Relaxed surfaces of MgCa2Te3 (R-3m)

Miller indices refer to the conventional cell with roughly a = 4.4 Å, c = 32.6 Å. A slab's termination, or an adsorbate's site, needn't be the most stable one. Unless it was free, the lattice is the bulk crystal's, which may come from another functional.

A (01-15) slab (20 Ca, 10 Mg and 30 Te atoms), relaxed in r2SCAN+rVV10:
60
Lattice="8.7123 0 0 2.1781 12.6102 0 0 0 31.3707" pbc="T T F"
Te 6.535 9.806 8.774
Te 2.18 9.726 8.859
Te 6.543 5.342 8.995
Te 2.172 5.395 8.985
Ca 4.406 7.574 9.051
Ca 8.665 7.58 9.057
Te 2.304 0.943 9.422
Te 6.408 0.948 9.427
Ca 4.345 3.236 9.391
Ca 8.725 3.18 9.365
Mg 2.176 12.266 9.66
Mg 4.647 10.552 10.73
Mg 8.418 10.559 10.733
Ca 2.176 5.731 12.182
Ca 6.536 5.721 12.206
Te 4.367 8.01 12.19
Te 8.701 8.01 12.198
Te 8.716 3.502 12.434
Te 4.352 3.515 12.467
Ca 2.192 1.248 12.552
Ca 6.519 1.252 12.552
Te 2.177 11.551 12.586
Te 6.531 11.535 12.742
Mg 2.184 8.801 14.06
Mg 6.528 8.814 14.103
Te 2.192 6.144 15.406
Te 6.521 6.142 15.423
Ca 8.713 3.854 15.515
Ca 4.356 3.841 15.575
Te 2.178 1.603 15.685
Te 6.534 1.603 15.685
Ca 2.179 11.974 15.796
Te 8.726 9.674 15.948
Ca 6.534 11.961 15.856
Te 4.343 9.671 15.964
Mg 4.35 7.014 17.311
Mg 8.719 7.002 17.268
Te 8.715 4.281 18.628
Ca 2.164 1.957 18.818
Ca 6.55 1.954 18.819
Te 4.357 4.264 18.785
Te 2.182 12.3 18.904
Te 6.53 12.313 18.936
Te 2.167 7.805 19.181
Te 6.545 7.805 19.173
Ca 4.358 10.084 19.189
Ca 8.711 10.095 19.165
Mg 1.888 5.263 20.641
Mg 6.829 5.256 20.638
Mg 4.358 3.549 21.711
Te 2.052 2.262 21.949
Te 6.661 2.257 21.944
Ca 4.344 0.025 22.006
Ca 2.189 12.58 21.98
Ca 2.128 8.241 22.319
Ca 6.581 8.236 22.314
Te 4.363 10.42 22.386
Te 8.703 10.473 22.375
Te 4.354 6.089 22.512
Te 8.711 6.009 22.597

A (01-15) slab (10 Ca, 5 Mg and 15 Te atoms), relaxed in r2SCAN+rVV10 with the first 12 atoms held:
30
Lattice="4.3562 0 0 2.1781 12.6102 0 0 0 30.0152" pbc="T T F"
Mg 4.356 6.967 12.695
Te 4.356 4.28 14.05
Ca 2.178 1.97 14.173
Te 2.178 12.332 14.33
Ca 4.356 10.083 14.487
Te 2.178 7.774 14.609
Mg 2.178 5.086 15.965
Te 2.178 2.399 17.32
Ca 4.356 0.089 17.443
Te 4.356 10.451 17.6
Ca 2.178 8.202 17.757
Te 4.356 5.892 17.879
Te 4.356 7.896 7.591
Te 4.356 3.427 7.661
Ca 2.178 5.695 7.72
Ca 2.178 1.181 8.025
Te 2.178 11.565 8.111
Mg 2.178 8.876 9.211
Ca 4.356 3.836 10.782
Te 2.178 6.123 10.878
Te 2.178 1.605 11.138
Ca 2.178 11.918 11.149
Te 4.356 9.635 11.429
Mg 4.356 3.321 19.054
Ca 4.356 10.542 20.629
Te 4.356 0.265 20.713
Ca 4.356 6.295 20.938
Te 2.178 4.078 21.136
Te 2.178 8.453 21.102
Mg 2.178 1.511 21.913

A (01-12) slab (8 Ca, 4 Mg and 12 Te atoms), relaxed in r2SCAN+rVV10:
24
Lattice="4.3562 0 0 0 11.2165 0 0 0 29.2421" pbc="T T F"
Te 0 9.131 7.64
Ca 2.178 6.992 8.319
Te 0 4.814 8.948
Mg 2.178 10.157 9.264
Ca 2.178 2.843 9.928
Te 0 0.615 10.594
Te 2.178 8.174 11.324
Ca 0 5.997 11.918
Te 2.178 3.941 12.806
Mg 0 9.513 12.833
Ca 0 1.817 13.547
Te 2.178 10.886 14.348
Te 0 7.318 14.894
Ca 2.178 5.17 15.695
Te 0 3.046 16.436
Mg 2.178 8.69 16.409
Ca 2.178 0.99 17.324
Te 0 10.029 17.918
Te 2.178 6.372 18.648
Ca 0 4.144 19.314
Mg 0 8.047 19.978
Te 2.178 2.173 20.294
Ca 0 11.211 20.923
Te 2.178 9.072 21.602

A (01-18) slab (10 Ca, 5 Mg and 15 Te atoms), relaxed in r2SCAN+rVV10:
30
Lattice="4.3562 0 0 0 14.8556 0 0 0 27.5849" pbc="T T F"
Te 0 2.244 7.592
Ca 2.178 4.488 7.893
Te 0 6.927 8.027
Ca 2.178 9.145 8.55
Mg 0 14.421 8.634
Te 0 11.534 8.834
Te 2.178 14.734 10.421
Ca 0 2.259 10.699
Te 2.178 4.459 10.993
Mg 2.178 11.799 10.988
Ca 0 6.683 11.218
Te 2.178 8.934 11.695
Te 0 12.153 13.117
Ca 2.178 14.422 13.527
Te 0 1.846 13.792
Mg 0 9.273 13.792
Ca 2.178 4.125 14.058
Te 0 6.394 14.468
Te 2.178 9.613 15.89
Ca 0 11.864 16.367
Mg 2.178 6.748 16.597
Te 2.178 14.088 16.592
Ca 0 1.432 16.886
Te 2.178 3.813 17.164
Te 0 7.013 18.751
Mg 0 4.126 18.951
Ca 2.178 9.402 19.035
Te 0 11.62 19.558
Ca 2.178 14.059 19.692
Te 0 1.447 19.993

A (11-20) slab (10 Ca, 5 Mg and 15 Te atoms), relaxed in r2SCAN+rVV10:
30
Lattice="7.5451 0 0 2.515 10.9309 0 0 0 23.7323" pbc="T T F"
Te 5.03 5.465 7.339
Te 2.201 1.597 7.414
Te 7.86 9.334 7.414
Ca 7.403 3.582 7.664
Ca 2.657 7.349 7.664
Mg 0 0 8.143
Mg 3.773 0 9.489
Ca 3.678 3.603 9.541
Ca 6.382 7.328 9.541
Te 1.258 5.465 9.634
Te 6.137 1.746 9.8
Te 3.923 9.185 9.8
Mg 0 0 11.866
Te 2.449 1.654 11.866
Ca 7.539 3.649 11.866
Te 5.03 5.465 11.866
Ca 2.521 7.281 11.866
Te 7.611 9.277 11.866
Te 6.137 1.746 13.933
Te 3.923 9.185 13.933
Te 1.258 5.465 14.098
Mg 3.773 0 14.244
Ca 3.678 3.603 14.191
Ca 6.382 7.328 14.191
Mg 0 0 15.589
Ca 7.403 3.582 16.069
Ca 2.657 7.349 16.069
Te 2.201 1.597 16.318
Te 7.86 9.334 16.318
Te 5.03 5.465 16.393
